Relaxed structures from a DFT study of the reaction H* + H* → H2(g) (recombinative desorption) at the two atoms of the upper terrace's last dimer (Si-H and Si-H) on otherwise clean Si(001)-2×1 with rebonded SB steps

They can include metastable forms and reference structures, such as a clean host or a free molecule. Learned potentials proposed many of the starting structures, and made any amorphous part.

A slab (H66Si204), relaxed in r2SCAN+rVV10 with the first 128 atoms held:
270
Lattice="15.3748 0 0 0 30.7495 0 0 0 22.5" pbc="T T F"
H 1.922 0.789 6
H 5.766 0.789 6
H 9.609 0.789 6
H 13.453 0.789 6
H 1.922 3.055 6
H 5.766 3.055 6
H 9.609 3.055 6
H 13.453 3.055 6
H 1.922 4.633 6
H 5.766 4.633 6
H 9.609 4.633 6
H 13.453 4.633 6
H 1.922 6.899 6
H 5.766 6.899 6
H 9.609 6.899 6
H 13.453 6.899 6
H 1.922 8.476 6
H 5.766 8.476 6
H 9.609 8.476 6
H 13.453 8.476 6
H 1.922 10.742 6
H 5.766 10.742 6
H 9.609 10.742 6
H 13.453 10.742 6
H 1.922 12.32 6
H 5.766 12.32 6
H 9.609 12.32 6
H 13.453 12.32 6
H 1.922 14.586 6
H 5.766 14.586 6
H 9.609 14.586 6
H 13.453 14.586 6
H 1.922 16.164 6
H 5.766 16.164 6
H 9.609 16.164 6
H 13.453 16.164 6
H 1.922 18.43 6
H 5.766 18.43 6
H 9.609 18.43 6
H 13.453 18.43 6
H 1.922 20.007 6
H 5.766 20.007 6
H 9.609 20.007 6
H 13.453 20.007 6
H 1.922 22.273 6
H 5.766 22.273 6
H 9.609 22.273 6
H 13.453 22.273 6
H 1.922 23.851 6
H 5.766 23.851 6
H 9.609 23.851 6
H 13.453 23.851 6
H 1.922 26.117 6
H 5.766 26.117 6
H 9.609 26.117 6
H 13.453 26.117 6
H 1.922 27.695 6
H 5.766 27.695 6
H 9.609 27.695 6
H 13.453 27.695 6
H 1.922 29.961 6
H 5.766 29.961 6
H 9.609 29.961 6
H 13.453 29.961 6
Si 1.922 1.922 6.968
Si 5.766 1.922 6.968
Si 9.609 1.922 6.968
Si 13.453 1.922 6.968
Si 1.922 5.766 6.968
Si 5.766 5.766 6.968
Si 9.609 5.766 6.968
Si 13.453 5.766 6.968
Si 1.922 9.609 6.968
Si 5.766 9.609 6.968
Si 9.609 9.609 6.968
Si 13.453 9.609 6.968
Si 1.922 13.453 6.968
Si 5.766 13.453 6.968
Si 9.609 13.453 6.968
Si 13.453 13.453 6.968
Si 1.922 17.297 6.968
Si 5.766 17.297 6.968
Si 9.609 17.297 6.968
Si 13.453 17.297 6.968
Si 1.922 21.14 6.968
Si 5.766 21.14 6.968
Si 9.609 21.14 6.968
Si 13.453 21.14 6.968
Si 1.922 24.984 6.968
Si 5.766 24.984 6.968
Si 9.609 24.984 6.968
Si 13.453 24.984 6.968
Si 1.922 28.828 6.968
Si 5.766 28.828 6.968
Si 9.609 28.828 6.968
Si 13.453 28.828 6.968
Si 0 1.922 8.327
Si 3.844 1.922 8.327
Si 7.687 1.922 8.327
Si 11.531 1.922 8.327
Si 0 5.766 8.327
Si 3.844 5.766 8.327
Si 7.687 5.766 8.327
Si 11.531 5.766 8.327
Si 0 9.609 8.327
Si 3.844 9.609 8.327
Si 7.687 9.609 8.327
Si 11.531 9.609 8.327
Si 0 13.453 8.327
Si 3.844 13.453 8.327
Si 7.687 13.453 8.327
Si 11.531 13.453 8.327
Si 0 17.297 8.327
Si 3.844 17.297 8.327
Si 7.687 17.297 8.327
Si 11.531 17.297 8.327
Si 0 21.14 8.327
Si 3.844 21.14 8.327
Si 7.687 21.14 8.327
Si 11.531 21.14 8.327
Si 0 24.984 8.327
Si 3.844 24.984 8.327
Si 7.687 24.984 8.327
Si 11.531 24.984 8.327
Si 0 28.828 8.327
Si 3.844 28.828 8.327
Si 7.687 28.828 8.327
Si 11.531 28.828 8.327
Si 3.845 3.834 9.616
Si 11.532 3.834 9.616
Si 0.002 3.854 9.615
Si 7.688 3.854 9.615
Si 3.845 11.53 9.619
Si 7.655 11.515 9.629
Si 11.537 11.526 9.611
Si 15.336 11.514 9.617
Si 3.832 26.907 9.618
Si 7.641 26.923 9.619
Si 11.518 26.907 9.617
Si 15.328 26.923 9.619
Si 3.872 15.376 9.668
Si 7.664 15.379 9.663
Si 11.562 15.375 9.669
Si 15.365 15.377 9.672
Si 3.878 19.217 9.713
Si 7.658 19.217 9.719
Si 11.56 19.216 9.714
Si 15.346 19.219 9.716
Si 3.88 23.063 9.672
Si 7.681 23.06 9.675
Si 11.567 23.063 9.671
Si 15.367 23.06 9.675
Si 0.004 7.709 9.782
Si 3.849 7.706 9.799
Si 7.686 7.708 9.781
Si 11.531 7.705 9.797
Si 0.004 30.737 9.793
Si 3.846 30.724 9.783
Si 7.691 30.736 9.793
Si 11.534 30.724 9.783
Si 1.923 3.845 10.939
Si 5.767 3.845 10.939
Si 9.61 3.843 10.939
Si 13.455 3.844 10.938
Si 1.898 11.491 10.88
Si 9.61 11.475 10.885
Si 9.609 15.359 10.942
Si 1.889 26.945 10.886
Si 9.577 26.94 10.887
Si 5.739 11.57 10.983
Si 13.425 11.571 10.97
Si 1.935 15.357 10.963
Si 1.928 19.218 11.012
Si 9.612 19.201 11.021
Si 1.939 23.079 10.965
Si 9.629 23.071 10.966
Si 5.729 26.866 10.972
Si 13.415 26.867 10.97
Si 5.773 15.414 11.074
Si 13.468 15.411 11.073
Si 5.785 23.026 11.08
Si 13.471 23.027 11.08
Si 1.921 7.737 11.229
Si 9.601 7.732 11.227
Si 13.461 7.747 11.226
Si 5.777 7.758 11.238
Si 5.764 19.213 11.192
Si 13.451 19.22 11.183
Si 1.933 30.704 11.227
Si 5.763 30.688 11.226
Si 9.62 30.701 11.228
Si 13.451 30.688 11.226
Si 1.921 13.386 12.197
Si 9.59 13.384 12.151
Si 1.918 25.05 12.203
Si 9.605 25.043 12.203
Si 9.611 17.245 12.315
Si 1.941 17.266 12.314
Si 1.943 21.169 12.316
Si 9.628 21.159 12.318
Si 5.814 13.463 12.353
Si 13.482 13.458 12.354
Si 5.797 24.984 12.359
Si 13.484 24.985 12.358
Si 2.032 2.011 12.457
Si 5.665 2.003 12.454
Si 9.718 2.009 12.457
Si 13.353 2.003 12.454
Si 1.815 5.679 12.457
Si 5.876 5.687 12.456
Si 9.5 5.676 12.458
Si 13.562 5.684 12.456
Si 1.84 9.798 12.532
Si 9.492 9.784 12.54
Si 1.846 28.646 12.535
Si 9.533 28.643 12.538
Si 5.884 9.819 12.579
Si 13.56 9.808 12.552
Si 5.765 17.247 12.569
Si 13.45 17.255 12.552
Si 5.756 21.18 12.559
Si 13.445 21.182 12.561
Si 5.869 28.627 12.552
Si 13.555 28.627 12.552
Si 0.003 2.902 13.192
Si 7.69 2.901 13.192
Si 3.848 4.789 13.188
Si 11.533 4.788 13.187
Si 3.854 10.703 13.344
Si 11.512 10.675 13.305
Si 3.85 27.733 13.346
Si 11.537 27.733 13.35
Si 11.472 13.147 13.53
Si 0.043 12.937 13.607
Si 7.774 13.048 13.592
Si 3.816 13.162 13.559
Si 3.806 25.279 13.573
Si 11.493 25.275 13.571
Si 0.042 25.508 13.613
Si 7.732 25.493 13.615
Si 0.102 17.126 13.803
Si 3.739 17.093 13.835
Si 7.795 17.075 13.82
Si 11.422 17.123 13.813
Si 0.102 21.318 13.801
Si 3.739 21.343 13.838
Si 7.788 21.285 13.798
Si 11.426 21.346 13.839
Si 3.85 2.561 13.901
Si 11.537 2.56 13.901
Si 0.001 5.13 13.907
Si 7.686 5.128 13.909
Si 0.031 10.451 13.984
Si 7.718 10.52 14.005
Si 0.031 27.997 13.979
Si 7.718 27.987 13.978
Si 0.973 14.945 14.41
Si 0.972 23.498 14.405
Si 8.652 23.475 14.411
Si 0.931 19.223 14.547
Si 8.566 19.184 14.6
Si 3.153 19.218 14.786
Si 10.791 19.224 14.762
Si 8.398 14.974 14.915
Si 10.813 15.017 14.926
Si 3.195 15.015 15.019
Si 3.194 23.421 15.03
Si 10.876 23.417 15.023
H 7.917 15.011 16.327
H 11.329 15.004 16.326

A slab (H66Si204), relaxed in r2SCAN+rVV10 with the first 128 atoms held:
270
Lattice="15.3748 0 0 0 30.7495 0 0 0 22.5" pbc="T T F"
H 1.922 0.789 6
H 5.766 0.789 6
H 9.609 0.789 6
H 13.453 0.789 6
H 1.922 3.055 6
H 5.766 3.055 6
H 9.609 3.055 6
H 13.453 3.055 6
H 1.922 4.633 6
H 5.766 4.633 6
H 9.609 4.633 6
H 13.453 4.633 6
H 1.922 6.899 6
H 5.766 6.899 6
H 9.609 6.899 6
H 13.453 6.899 6
H 1.922 8.476 6
H 5.766 8.476 6
H 9.609 8.476 6
H 13.453 8.476 6
H 1.922 10.742 6
H 5.766 10.742 6
H 9.609 10.742 6
H 13.453 10.742 6
H 1.922 12.32 6
H 5.766 12.32 6
H 9.609 12.32 6
H 13.453 12.32 6
H 1.922 14.586 6
H 5.766 14.586 6
H 9.609 14.586 6
H 13.453 14.586 6
H 1.922 16.164 6
H 5.766 16.164 6
H 9.609 16.164 6
H 13.453 16.164 6
H 1.922 18.43 6
H 5.766 18.43 6
H 9.609 18.43 6
H 13.453 18.43 6
H 1.922 20.007 6
H 5.766 20.007 6
H 9.609 20.007 6
H 13.453 20.007 6
H 1.922 22.273 6
H 5.766 22.273 6
H 9.609 22.273 6
H 13.453 22.273 6
H 1.922 23.851 6
H 5.766 23.851 6
H 9.609 23.851 6
H 13.453 23.851 6
H 1.922 26.117 6
H 5.766 26.117 6
H 9.609 26.117 6
H 13.453 26.117 6
H 1.922 27.695 6
H 5.766 27.695 6
H 9.609 27.695 6
H 13.453 27.695 6
H 1.922 29.961 6
H 5.766 29.961 6
H 9.609 29.961 6
H 13.453 29.961 6
Si 1.922 1.922 6.968
Si 5.766 1.922 6.968
Si 9.609 1.922 6.968
Si 13.453 1.922 6.968
Si 1.922 5.766 6.968
Si 5.766 5.766 6.968
Si 9.609 5.766 6.968
Si 13.453 5.766 6.968
Si 1.922 9.609 6.968
Si 5.766 9.609 6.968
Si 9.609 9.609 6.968
Si 13.453 9.609 6.968
Si 1.922 13.453 6.968
Si 5.766 13.453 6.968
Si 9.609 13.453 6.968
Si 13.453 13.453 6.968
Si 1.922 17.297 6.968
Si 5.766 17.297 6.968
Si 9.609 17.297 6.968
Si 13.453 17.297 6.968
Si 1.922 21.14 6.968
Si 5.766 21.14 6.968
Si 9.609 21.14 6.968
Si 13.453 21.14 6.968
Si 1.922 24.984 6.968
Si 5.766 24.984 6.968
Si 9.609 24.984 6.968
Si 13.453 24.984 6.968
Si 1.922 28.828 6.968
Si 5.766 28.828 6.968
Si 9.609 28.828 6.968
Si 13.453 28.828 6.968
Si 0 1.922 8.327
Si 3.844 1.922 8.327
Si 7.687 1.922 8.327
Si 11.531 1.922 8.327
Si 0 5.766 8.327
Si 3.844 5.766 8.327
Si 7.687 5.766 8.327
Si 11.531 5.766 8.327
Si 0 9.609 8.327
Si 3.844 9.609 8.327
Si 7.687 9.609 8.327
Si 11.531 9.609 8.327
Si 0 13.453 8.327
Si 3.844 13.453 8.327
Si 7.687 13.453 8.327
Si 11.531 13.453 8.327
Si 0 17.297 8.327
Si 3.844 17.297 8.327
Si 7.687 17.297 8.327
Si 11.531 17.297 8.327
Si 0 21.14 8.327
Si 3.844 21.14 8.327
Si 7.687 21.14 8.327
Si 11.531 21.14 8.327
Si 0 24.984 8.327
Si 3.844 24.984 8.327
Si 7.687 24.984 8.327
Si 11.531 24.984 8.327
Si 0 28.828 8.327
Si 3.844 28.828 8.327
Si 7.687 28.828 8.327
Si 11.531 28.828 8.327
Si 0 3.834 9.616
Si 7.687 3.834 9.615
Si 3.842 3.854 9.614
Si 11.53 3.854 9.616
Si -0.001 11.53 9.62
Si 3.882 11.514 9.618
Si 7.681 11.526 9.611
Si 11.563 11.515 9.628
Si 0.012 26.907 9.618
Si 3.891 26.923 9.619
Si 7.701 26.908 9.618
Si 11.577 26.923 9.619
Si 3.854 15.377 9.672
Si 7.657 15.375 9.668
Si 11.556 15.38 9.663
Si 15.347 15.376 9.669
Si 3.872 19.219 9.715
Si 7.658 19.216 9.713
Si 11.561 19.217 9.72
Si 15.341 19.217 9.713
Si 3.852 23.06 9.674
Si 7.653 23.063 9.67
Si 11.538 23.06 9.675
Si 15.339 23.063 9.672
Si 3.84 7.709 9.782
Si 7.687 7.705 9.797
Si 11.532 7.708 9.781
Si 15.37 7.706 9.799
Si 3.84 30.737 9.793
Si 7.685 30.724 9.783
Si 11.528 30.736 9.793
Si 15.372 30.724 9.783
Si 1.922 3.845 10.939
Si 5.764 3.844 10.938
Si 9.608 3.842 10.938
Si 13.453 3.844 10.94
Si 1.945 11.491 10.882
Si 9.608 11.476 10.883
Si 9.61 15.358 10.941
Si 1.954 26.948 10.887
Si 9.641 26.941 10.889
Si 5.793 11.57 10.97
Si 13.48 11.571 10.982
Si 1.91 15.358 10.963
Si 1.916 19.219 11.012
Si 9.605 19.201 11.021
Si 1.906 23.081 10.964
Si 9.591 23.071 10.965
Si 5.804 26.869 10.971
Si 13.489 26.864 10.971
Si 5.752 15.41 11.072
Si 13.446 15.415 11.075
Si 5.749 23.027 11.079
Si 13.434 23.024 11.081
Si 1.923 7.737 11.229
Si 5.758 7.746 11.227
Si 9.616 7.732 11.226
Si 13.441 7.759 11.237
Si 5.767 19.219 11.18
Si 13.454 19.213 11.193
Si 1.91 30.703 11.228
Si 5.768 30.688 11.226
Si 9.599 30.7 11.228
Si 13.455 30.687 11.227
Si 1.924 13.387 12.2
Si 9.627 13.384 12.151
Si 9.614 25.043 12.203
Si 1.927 25.051 12.204
Si 9.605 17.244 12.313
Si 1.903 17.267 12.315
Si 1.902 21.171 12.313
Si 9.589 21.161 12.317
Si 5.737 13.457 12.352
Si 13.404 13.463 12.353
Si 5.734 24.986 12.356
Si 13.42 24.982 12.359
Si 1.813 2.011 12.456
Si 5.866 2.003 12.452
Si 9.499 2.008 12.457
Si 13.555 2.002 12.455
Si 2.031 5.679 12.458
Si 5.654 5.682 12.457
Si 9.714 5.676 12.457
Si 13.346 5.687 12.455
Si 2.006 9.798 12.533
Si 9.723 9.785 12.538
Si 5.771 17.255 12.549
Si 2 28.646 12.539
Si 9.686 28.643 12.54
Si 5.657 9.808 12.554
Si 13.336 9.82 12.577
Si 13.452 17.249 12.572
Si 5.775 21.181 12.556
Si 13.462 21.178 12.562
Si 5.661 28.629 12.554
Si 13.347 28.624 12.553
Si 3.841 2.904 13.191
Si 11.529 2.896 13.193
Si 7.683 4.783 13.187
Si 15.373 4.789 13.187
Si 7.705 10.676 13.307
Si 15.366 10.702 13.344
Si 7.681 27.734 13.35
Si 15.368 27.733 13.345
Si 7.745 13.148 13.53
Si 3.804 12.936 13.609
Si 11.443 13.05 13.591
Si 0.026 13.159 13.557
Si 0.036 25.28 13.57
Si 7.724 25.274 13.569
Si 3.804 25.51 13.614
Si 11.485 25.491 13.617
Si 0.105 17.101 13.837
Si 3.746 17.126 13.798
Si 7.796 17.13 13.812
Si 11.42 17.074 13.819
Si 0.108 21.335 13.838
Si 3.746 21.313 13.795
Si 7.791 21.339 13.837
Si 11.428 21.285 13.8
Si 7.681 2.554 13.904
Si 15.371 2.562 13.903
Si 3.844 5.133 13.913
Si 11.532 5.124 13.898
Si 3.814 10.448 13.991
Si 11.499 10.522 13.996
Si 3.814 28.001 13.991
Si 11.501 27.989 13.988
Si 2.882 14.946 14.411
Si 2.885 23.495 14.408
Si 10.561 23.472 14.41
Si 2.925 19.22 14.552
Si 10.627 19.183 14.583
Si 0.703 19.218 14.795
Si 8.405 19.223 14.794
Si 8.403 15.021 14.924
Si 10.817 14.976 14.913
Si 0.658 15.018 15.002
Si 0.661 23.417 15.013
Si 8.337 23.412 15.019
H 7.889 15.008 16.325
H 11.299 15.013 16.326
